Relaxed structures: P63/mcm Ti5Si3(10-10) on P-6m2 WC(11-20)

2 cells of Ti5Si3(10-10) on 5 of WC(11-20), with [0001] along [1-100]; the film is strained by −1.4% and −4.8% in the plane and +2.4% along its normal. The learned potential PET-MAD placed the film on the substrate, for up to three pairs of terminations. DFT then relaxed up to 6 Å on each side of the interface, with the rest of the substrate held and the rest of the film rigid, and the same atoms of each slab alone.

The interface (40 C, 24 Si, 40 Ti and 40 W atoms), relaxed in r2SCAN+rVV10:
144
Lattice="0 5.0315 0 -14.1644 0 0 0 0 38.4" pbc="T T F"
C -12.747 0.961 7.606
C -9.914 0.961 7.606
C -7.081 0.961 7.606
C -4.248 0.961 7.606
C -1.415 0.961 7.606
W -11.332 2.423 7.573
W -8.499 2.423 7.573
W -5.666 2.423 7.573
W -2.833 2.423 7.573
W 0 2.423 7.573
W -11.331 0.006 8.87
W -8.498 0.006 8.87
W -5.665 0.006 8.87
W -2.832 0.006 8.87
W 0.001 0.006 8.87
C -12.749 3.365 8.902
C -9.916 3.365 8.902
C -7.083 3.365 8.902
C -4.25 3.365 8.902
C -1.417 3.365 8.902
C -12.75 0.836 10.371
C -9.917 0.836 10.371
C -7.084 0.836 10.371
C -4.251 0.836 10.371
C -1.418 0.836 10.371
W -11.332 2.526 10.371
W -8.499 2.526 10.371
W -5.666 2.526 10.371
W -2.833 2.526 10.371
W 0 2.526 10.371
W -11.331 0 11.816
W -8.498 0 11.816
W -5.665 0 11.816
W -2.832 0 11.816
W 0.001 0 11.816
C -12.75 3.351 11.82
C -9.917 3.351 11.82
C -7.084 3.351 11.82
C -4.252 3.351 11.82
C -1.419 3.351 11.82
C -12.749 0.848 13.258
C -9.916 0.839 13.26
C -7.081 0.834 13.267
C -4.251 0.839 13.268
C -1.42 0.847 13.26
W -11.333 2.519 13.275
W -8.5 2.51 13.277
W -5.666 2.51 13.28
W -2.835 2.516 13.281
W -0.002 2.525 13.276
W -11.33 0.009 14.698
W -2.834 0.004 14.718
W -0.008 0.021 14.695
C -9.922 3.344 14.729
C -7.079 3.336 14.736
C -4.248 3.341 14.731
C -12.752 3.375 14.721
C -1.424 3.361 14.738
W -8.497 5.018 14.707
W -5.668 5.014 14.709
C -12.735 0.904 16.133
C -9.915 0.831 16.151
C -7.114 0.799 16.187
C -4.223 0.839 16.189
C -1.439 0.87 16.16
W -11.35 2.527 16.208
W -8.501 2.481 16.208
W -5.662 2.512 16.225
W -2.828 2.523 16.218
W -0.002 2.592 16.219
W -11.334 0.019 17.54
W -14.14 0.099 17.471
C -4.272 3.412 17.498
W -5.654 4.994 17.547
C -9.963 3.288 17.637
C -12.741 3.49 17.627
C -1.329 3.452 17.647
W -8.56 4.9 17.567
W -2.844 4.963 17.634
C -7.147 3.349 17.666
Ti -8.71 2.072 19.052
Ti -1.775 1.871 19.161
Ti -11.401 2.868 19.274
Ti -4.416 2.936 19.502
Ti -14.042 3.782 19.482
Ti -6.949 4.24 19.682
Ti -4.4 0.418 19.997
Ti -11.353 0.42 20.053
Si -13.65 1.377 20.061
Si -6.522 1.728 20.34
Si -9.291 4.194 20.341
Si -2.252 4.238 20.314
Si -2.973 1.768 21.608
Si -10.03 1.896 21.584
Si -12.77 4.165 21.698
Si -5.663 4.135 21.8
Ti -0.785 2.914 22.039
Ti -0.815 0.406 22.087
Ti -7.9 0.469 22.104
Ti -7.872 2.992 22.161
Ti -12.359 1.663 22.493
Ti -5.233 1.646 22.663
Ti -3.402 4.248 22.668
Ti -10.504 4.332 22.659
Ti -2.669 1.702 24.249
Si -0.04 1.689 24.24
Ti -9.789 1.748 24.254
Si -7.148 1.687 24.282
Ti -13.028 4.192 24.267
Ti -5.965 4.201 24.315
Si -1.481 4.194 24.26
Si -8.595 4.256 24.283
Ti -12.318 1.695 25.944
Ti -5.236 1.695 25.944
Ti -10.473 4.219 25.943
Ti -3.391 4.219 25.943
Ti -7.856 0.442 26.421
Ti -0.774 0.442 26.421
Ti -7.854 2.958 26.418
Ti -0.772 2.958 26.418
Si -10.025 1.704 26.865
Si -2.943 1.704 26.865
Si -12.768 4.213 26.863
Si -5.686 4.213 26.863
Si -13.58 1.7 28.232
Si -6.498 1.7 28.232
Si -9.215 4.212 28.233
Si -2.133 4.212 28.233
Ti -11.397 0.44 28.692
Ti -4.315 0.44 28.692
Ti -11.398 2.956 28.694
Ti -4.316 2.956 28.694
Ti -8.783 1.697 29.223
Ti -1.701 1.697 29.223
Ti -14.009 4.215 29.222
Ti -6.927 4.215 29.222
Ti -13.268 1.7 30.698
Ti -6.186 1.7 30.698
Ti -9.53 4.216 30.697
Ti -2.448 4.216 30.697
Si -10.677 1.7 30.877
Si -3.595 1.7 30.877
Si -12.116 4.216 30.878
Si -5.034 4.216 30.878

The strained slab of P63/mcm Ti5Si3(10-10) alone (24 Si and 40 Ti atoms), relaxed in r2SCAN+rVV10:
64
Lattice="0 5.0315 0 -14.1644 0 0 0 0 25.6" pbc="T T F"
Ti -8.872 1.685 7.076
Ti -1.79 1.689 7.076
Ti -13.957 4.206 7.076
Ti -6.874 4.203 7.076
Ti -11.414 0.429 7.472
Ti -4.332 0.429 7.467
Ti -11.414 2.945 7.463
Ti -4.331 2.945 7.467
Si -13.597 1.691 7.891
Si -6.514 1.688 7.891
Si -9.232 4.2 7.891
Si -2.149 4.204 7.891
Si -10.064 1.69 9.322
Si -2.982 1.686 9.322
Si -12.764 4.199 9.322
Si -5.682 4.202 9.322
Ti -7.873 0.429 9.722
Ti -0.789 0.429 9.722
Ti -7.872 2.945 9.725
Ti -0.792 2.945 9.724
Ti -12.336 1.685 10.257
Ti -5.254 1.687 10.258
Ti -10.492 4.204 10.257
Ti -3.409 4.202 10.257
Ti -9.769 1.689 11.892
Si -7.151 1.685 11.898
Ti -2.687 1.688 11.892
Si -0.069 1.685 11.898
Ti -13.059 4.201 11.892
Si -8.595 4.205 11.898
Ti -5.977 4.202 11.892
Si -1.513 4.205 11.898
Ti -12.336 1.683 13.571
Ti -5.254 1.683 13.571
Ti -10.492 4.207 13.57
Ti -3.41 4.207 13.57
Ti -7.874 0.43 14.047
Ti -0.792 0.43 14.047
Ti -7.872 2.946 14.044
Ti -0.79 2.946 14.044
Si -10.043 1.692 14.492
Si -2.961 1.692 14.492
Si -12.787 4.202 14.49
Si -5.704 4.202 14.49
Si -13.599 1.688 15.859
Si -6.516 1.688 15.859
Si -9.233 4.2 15.86
Si -2.151 4.2 15.86
Ti -11.415 0.428 16.319
Ti -4.333 0.428 16.319
Ti -11.416 2.944 16.321
Ti -4.334 2.944 16.321
Ti -8.802 1.685 16.85
Ti -1.72 1.685 16.85
Ti -14.027 4.203 16.849
Ti -6.945 4.203 16.849
Ti -13.287 1.688 18.325
Ti -6.204 1.688 18.325
Ti -9.548 4.204 18.324
Ti -2.466 4.204 18.324
Si -10.695 1.688 18.504
Si -3.613 1.688 18.504
Si -12.135 4.204 18.505
Si -5.052 4.204 18.505

The interface (40 C, 24 Si, 40 Ti and 40 W atoms), relaxed in r2SCAN+rVV10:
144
Lattice="0 5.0315 0 -14.1644 0 0 0 0 38.4" pbc="T T F"
C -12.747 0.961 7.52
C -9.914 0.961 7.52
C -7.081 0.961 7.52
C -4.248 0.961 7.52
C -1.415 0.961 7.52
W -11.332 2.423 7.488
W -8.499 2.423 7.488
W -5.666 2.423 7.488
W -2.833 2.423 7.488
W 0 2.423 7.488
W -11.331 0.006 8.785
W -8.498 0.006 8.785
W -5.665 0.006 8.785
W -2.832 0.006 8.785
W 0.001 0.006 8.785
C -12.749 3.365 8.816
C -9.916 3.365 8.816
C -7.083 3.365 8.816
C -4.25 3.365 8.816
C -1.417 3.365 8.816
C -12.75 0.836 10.286
C -9.917 0.836 10.286
C -7.084 0.836 10.286
C -4.251 0.836 10.286
C -1.418 0.836 10.286
W -11.332 2.526 10.286
W -8.499 2.526 10.286
W -5.666 2.526 10.286
W -2.833 2.526 10.286
W 0 2.526 10.286
W -11.331 0 11.73
W -8.498 0 11.73
W -5.665 0 11.73
W -2.832 0 11.73
W 0.001 0 11.73
C -12.75 3.351 11.735
C -9.917 3.351 11.735
C -7.084 3.351 11.735
C -4.252 3.351 11.735
C -1.419 3.351 11.735
C -12.742 0.845 13.182
C -9.917 0.841 13.188
C -7.088 0.837 13.179
C -4.252 0.841 13.168
C -1.412 0.842 13.169
W -14.162 2.52 13.193
W -11.33 2.523 13.196
W -8.501 2.513 13.199
W -5.669 2.511 13.187
W -2.832 2.516 13.184
W -14.161 0.007 14.614
W -11.328 0.014 14.646
C -4.252 3.348 14.628
C -1.405 3.353 14.637
W -8.502 5.022 14.638
W -5.668 5.018 14.611
W -2.834 5.03 14.596
C -7.088 3.336 14.651
C -12.749 3.364 14.657
C -9.917 3.359 14.663
C -1.42 0.857 16.044
C -9.919 0.829 16.13
C -7.056 0.821 16.093
C -4.27 0.849 16.06
C -12.738 0.876 16.095
W -11.337 2.547 16.096
W -8.494 2.485 16.141
W -5.675 2.496 16.104
W -2.824 2.517 16.094
W -0.012 2.533 16.14
C -4.218 3.377 17.397
W -2.863 5.029 17.411
W -0.042 5.002 17.42
C -1.452 3.465 17.524
W -8.419 4.94 17.491
W -5.616 4.933 17.468
W -11.356 0.104 17.6
C -7.079 3.283 17.58
C -9.912 3.427 17.643
C -12.719 3.492 17.589
Si -11.362 2.558 18.606
Ti -8.863 2.177 19.132
Ti -1.694 2.164 19.198
Si -3.966 3.537 19.27
Si -6.887 0.752 19.406
Si -13.563 1.181 19.377
Ti -6.431 3.267 19.709
Ti -1.604 4.679 19.687
Ti -9.586 4.489 19.77
Ti -4.389 0.939 19.987
Ti -13.06 3.711 19.998
Ti -11.477 1.077 20.585
Si -2.455 1.032 21.691
Si -8.069 3.343 21.684
Si -0.916 3.298 21.689
Si -9.393 1.022 21.811
Ti -3.592 3.484 21.788
Ti -13.973 0.864 21.865
Ti -6.82 0.882 21.881
Ti -10.701 3.474 21.918
Ti -4.268 0.909 23.447
Ti -13.186 3.4 23.407
Ti -6.124 3.417 23.409
Ti -11.322 0.919 23.52
Ti -1.653 4.684 23.849
Ti -1.643 2.163 23.915
Ti -8.716 4.676 23.919
Ti -8.711 2.169 23.962
Si -13.633 0.905 24.385
Si -6.551 0.905 24.385
Si -10.899 3.424 24.387
Si -3.816 3.424 24.387
Si -10.092 0.903 25.792
Si -3.009 0.903 25.792
Si -7.357 3.423 25.791
Si -0.275 3.423 25.791
Ti -12.267 2.164 26.206
Ti -5.185 2.164 26.206
Ti -12.265 4.679 26.21
Ti -5.183 4.679 26.21
Ti -7.798 0.905 26.7
Ti -0.716 0.905 26.7
Ti -9.648 3.418 26.701
Ti -2.566 3.418 26.701
Ti -10.32 0.905 28.331
Ti -3.238 0.905 28.331
Ti -7.128 3.421 28.328
Ti -0.046 3.421 28.328
Si -12.992 0.91 28.379
Si -5.91 0.91 28.379
Si -11.539 3.42 28.379
Si -4.457 3.42 28.379
Ti -7.787 0.913 30.075
Ti -0.705 0.913 30.075
Ti -9.662 3.431 30.078
Ti -2.579 3.431 30.078
Ti -12.27 2.167 30.559
Ti -5.188 2.167 30.559
Ti -12.265 4.684 30.552
Ti -5.183 4.684 30.552
Si -10.114 0.917 30.944
Si -3.031 0.917 30.944
Si -7.34 3.432 30.939
Si -0.257 3.432 30.939

The strained slab of P63/mcm Ti5Si3(10-10) alone (24 Si and 40 Ti atoms), relaxed in r2SCAN+rVV10:
64
Lattice="0 5.0315 0 -14.1644 0 0 0 0 25.6" pbc="T T F"
Si -13.639 0.878 6.902
Si -6.557 0.878 6.901
Si -10.888 3.394 6.901
Si -3.805 3.394 6.901
Ti -8.724 2.135 7.335
Ti -1.642 2.135 7.335
Ti -8.721 4.649 7.337
Ti -1.639 4.649 7.336
Ti -11.332 0.877 7.816
Ti -4.249 0.877 7.815
Ti -13.194 3.393 7.815
Ti -6.112 3.393 7.815
Ti -13.871 0.875 9.523
Si -9.454 0.877 9.489
Ti -6.789 0.875 9.522
Si -2.372 0.877 9.489
Ti -10.652 3.391 9.523
Si -7.988 3.39 9.489
Ti -3.57 3.391 9.523
Si -0.905 3.39 9.489
Ti -11.335 0.876 11.18
Ti -4.253 0.876 11.18
Ti -13.189 3.39 11.179
Ti -6.107 3.39 11.179
Ti -8.721 2.132 11.654
Ti -1.639 2.132 11.654
Ti -8.721 4.648 11.652
Ti -1.639 4.648 11.652
Si -13.629 0.874 12.097
Si -6.547 0.874 12.097
Si -10.895 3.393 12.099
Si -3.813 3.393 12.099
Si -10.088 0.871 13.503
Si -3.006 0.871 13.503
Si -7.354 3.392 13.503
Si -0.271 3.392 13.503
Ti -12.263 2.132 13.917
Ti -5.181 2.132 13.917
Ti -12.261 4.647 13.921
Ti -5.179 4.647 13.921
Ti -7.795 0.873 14.412
Ti -0.713 0.873 14.412
Ti -9.645 3.386 14.413
Ti -2.563 3.386 14.413
Ti -10.317 0.873 16.042
Ti -3.235 0.873 16.042
Ti -7.125 3.389 16.04
Ti -0.042 3.389 16.04
Si -12.989 0.879 16.09
Si -5.907 0.879 16.09
Si -11.535 3.388 16.09
Si -4.453 3.388 16.09
Ti -7.784 0.881 17.787
Ti -0.702 0.881 17.787
Ti -9.658 3.399 17.789
Ti -2.576 3.399 17.789
Ti -12.267 2.136 18.27
Ti -5.184 2.136 18.27
Ti -12.262 4.652 18.264
Ti -5.18 4.652 18.264
Si -10.11 0.885 18.656
Si -3.028 0.885 18.656
Si -7.336 3.4 18.65
Si -0.254 3.4 18.65

The interface (40 C, 24 Si, 40 Ti and 40 W atoms), relaxed in r2SCAN+rVV10:
144
Lattice="0 5.0315 0 -14.1644 0 0 0 0 38.4" pbc="T T F"
W -11.332 2.423 7.627
W -8.499 2.423 7.627
W -5.666 2.423 7.627
W -2.833 2.423 7.627
W 0 2.423 7.627
C -12.747 0.961 7.66
C -9.914 0.961 7.66
C -7.081 0.961 7.66
C -4.248 0.961 7.66
C -1.415 0.961 7.66
W -11.331 0.006 8.924
W -8.498 0.006 8.924
W -5.665 0.006 8.924
W -2.832 0.006 8.924
W 0.001 0.006 8.924
C -12.749 3.365 8.955
C -9.916 3.365 8.955
C -7.083 3.365 8.955
C -4.25 3.365 8.955
C -1.417 3.365 8.955
C -12.75 0.836 10.425
C -9.917 0.836 10.425
C -7.084 0.836 10.425
C -4.251 0.836 10.425
C -1.418 0.836 10.425
W -11.332 2.526 10.425
W -8.499 2.526 10.425
W -5.666 2.526 10.425
W -2.833 2.526 10.425
W 0 2.526 10.425
W -11.331 0 11.869
W -8.498 0 11.869
W -5.665 0 11.869
W -2.832 0 11.869
W 0.001 0 11.869
C -12.75 3.351 11.874
C -9.917 3.351 11.874
C -7.084 3.351 11.874
C -4.252 3.351 11.874
C -1.419 3.351 11.874
C -12.746 0.842 13.314
C -9.911 0.849 13.316
C -7.085 0.842 13.32
C -4.251 0.832 13.318
C -1.417 0.836 13.315
W -11.331 2.521 13.33
W -8.497 2.525 13.332
W -5.666 2.511 13.333
W -2.836 2.509 13.334
W -0.001 2.512 13.328
W -2.834 5.008 14.749
W -11.329 0.011 14.758
W -8.5 0.023 14.768
C -4.253 3.329 14.798
C -1.42 3.334 14.792
C -12.744 3.351 14.777
C -9.914 3.375 14.788
C -7.08 3.358 14.781
W -14.16 5.027 14.758
W -5.668 5.024 14.769
C -4.277 0.811 16.217
C -1.386 0.817 16.2
C -12.75 0.861 16.203
C -9.919 0.878 16.229
C -7.072 0.861 16.235
W -14.153 2.51 16.242
W -11.331 2.54 16.249
W -5.668 2.5 16.265
W -2.837 2.479 16.276
W -8.494 2.568 16.265
W -2.836 4.975 17.531
W -11.344 0.013 17.598
W -8.482 0.086 17.63
C -12.743 3.41 17.578
C -7.115 3.416 17.588
W -14.134 4.968 17.643
C -4.26 3.322 17.718
C -1.438 3.322 17.727
C -9.842 3.499 17.7
W -5.694 4.925 17.668
Si -1.801 1.704 19.008
Ti -12.751 1.946 19.029
Ti -4.778 1.789 19.226
Si -9.877 1.17 19.43
Ti -8.065 3.132 19.36
Si -10.611 3.6 19.497
Si -3.94 4.139 19.52
Ti -1.312 4.054 19.736
Ti -7.611 1.047 20.95
Ti -12.789 3.949 21.041
Ti -0.485 1.393 21.223
Ti -5.721 3.865 21.181
Ti -3.062 2.635 21.468
Ti -10.185 2.465 21.572
Ti -3.059 0.13 21.717
Ti -10.163 4.986 21.691
Si -5.286 1.394 21.925
Si -12.343 1.343 22.009
Si -8.006 3.623 22
Si -0.888 3.839 22.154
Si -8.772 1.317 23.416
Si -11.537 3.757 23.449
Si -4.426 3.774 23.447
Si -1.718 1.405 23.479
Ti -6.61 0.023 23.8
Ti -13.683 0.077 23.877
Ti -6.608 2.548 23.883
Ti -13.688 2.572 23.899
Ti -4.025 1.282 24.328
Ti -11.063 1.262 24.378
Ti -9.233 3.807 24.364
Ti -2.165 3.895 24.413
Si -12.969 1.305 26.033
Ti -8.519 1.315 26.035
Si -5.887 1.305 26.033
Ti -1.437 1.315 26.035
Ti -11.784 3.808 26.034
Si -7.334 3.823 26.033
Ti -4.702 3.808 26.034
Si -0.252 3.823 26.033
Ti -11.074 1.302 27.654
Ti -3.992 1.302 27.654
Ti -9.228 3.824 27.656
Ti -2.146 3.824 27.656
Ti -13.693 0.047 28.2
Ti -6.611 0.047 28.2
Ti -13.693 2.563 28.195
Ti -6.61 2.563 28.195
Si -8.799 1.311 28.596
Si -1.716 1.311 28.596
Si -11.505 3.819 28.595
Si -4.423 3.819 28.595
Si -12.324 1.309 30.047
Si -5.241 1.309 30.047
Si -7.977 3.818 30.05
Si -0.895 3.818 30.05
Ti -10.152 0.045 30.412
Ti -3.07 0.045 30.412
Ti -10.151 2.564 30.421
Ti -3.069 2.564 30.421
Ti -7.583 1.305 30.844
Ti -0.501 1.305 30.844
Ti -12.718 3.823 30.846
Ti -5.636 3.823 30.846

The strained slab of P63/mcm Ti5Si3(10-10) alone (24 Si and 40 Ti atoms), relaxed in r2SCAN+rVV10:
64
Lattice="0 5.0315 0 -14.1644 0 0 0 0 25.6" pbc="T T F"
Si -9.391 1.117 7.059
Si -2.309 1.265 7.059
Si -3.739 3.636 7.059
Si -10.821 3.785 7.059
Ti -11.988 1.231 7.242
Ti -4.906 1.156 7.242
Ti -8.224 3.67 7.242
Ti -1.143 3.745 7.242
Ti -7.49 1.174 8.737
Ti -0.407 1.21 8.737
Ti -12.723 3.727 8.737
Ti -5.641 3.69 8.737
Ti -10.106 2.45 9.222
Ti -3.024 4.966 9.225
Ti -3.024 2.451 9.274
Ti -10.106 4.966 9.277
Si -12.287 1.21 9.724
Si -5.205 1.177 9.724
Si -7.925 3.691 9.724
Si -0.843 3.724 9.724
Si -8.737 1.211 11.095
Si -1.655 1.178 11.095
Si -11.475 3.69 11.095
Si -4.393 3.724 11.095
Ti -6.559 2.45 11.543
Ti -13.653 2.451 11.543
Ti -13.641 4.967 11.541
Ti -6.572 4.965 11.541
Ti -11.026 1.185 12.031
Ti -3.944 1.197 12.03
Ti -9.186 3.716 12.031
Ti -2.104 3.704 12.031
Si -12.924 1.193 13.696
Ti -8.473 1.203 13.698
Si -5.842 1.193 13.696
Ti -1.391 1.203 13.698
Ti -11.738 3.696 13.698
Si -7.289 3.71 13.697
Ti -4.656 3.696 13.698
Si -0.207 3.71 13.697
Ti -11.029 1.189 15.318
Ti -3.947 1.189 15.318
Ti -9.183 3.712 15.319
Ti -2.1 3.712 15.319
Ti -13.647 2.45 15.858
Ti -6.565 2.45 15.858
Ti -13.648 4.966 15.864
Ti -6.566 4.966 15.864
Si -8.753 1.199 16.259
Si -1.671 1.199 16.259
Si -11.46 3.706 16.259
Si -4.378 3.706 16.259
Si -12.278 1.196 17.71
Si -5.196 1.196 17.71
Si -7.932 3.706 17.714
Si -0.849 3.706 17.714
Ti -10.106 2.452 18.084
Ti -3.024 2.452 18.084
Ti -10.106 4.964 18.076
Ti -3.024 4.964 18.076
Ti -7.538 1.192 18.508
Ti -0.456 1.192 18.508
Ti -12.673 3.711 18.509
Ti -5.59 3.711 18.509
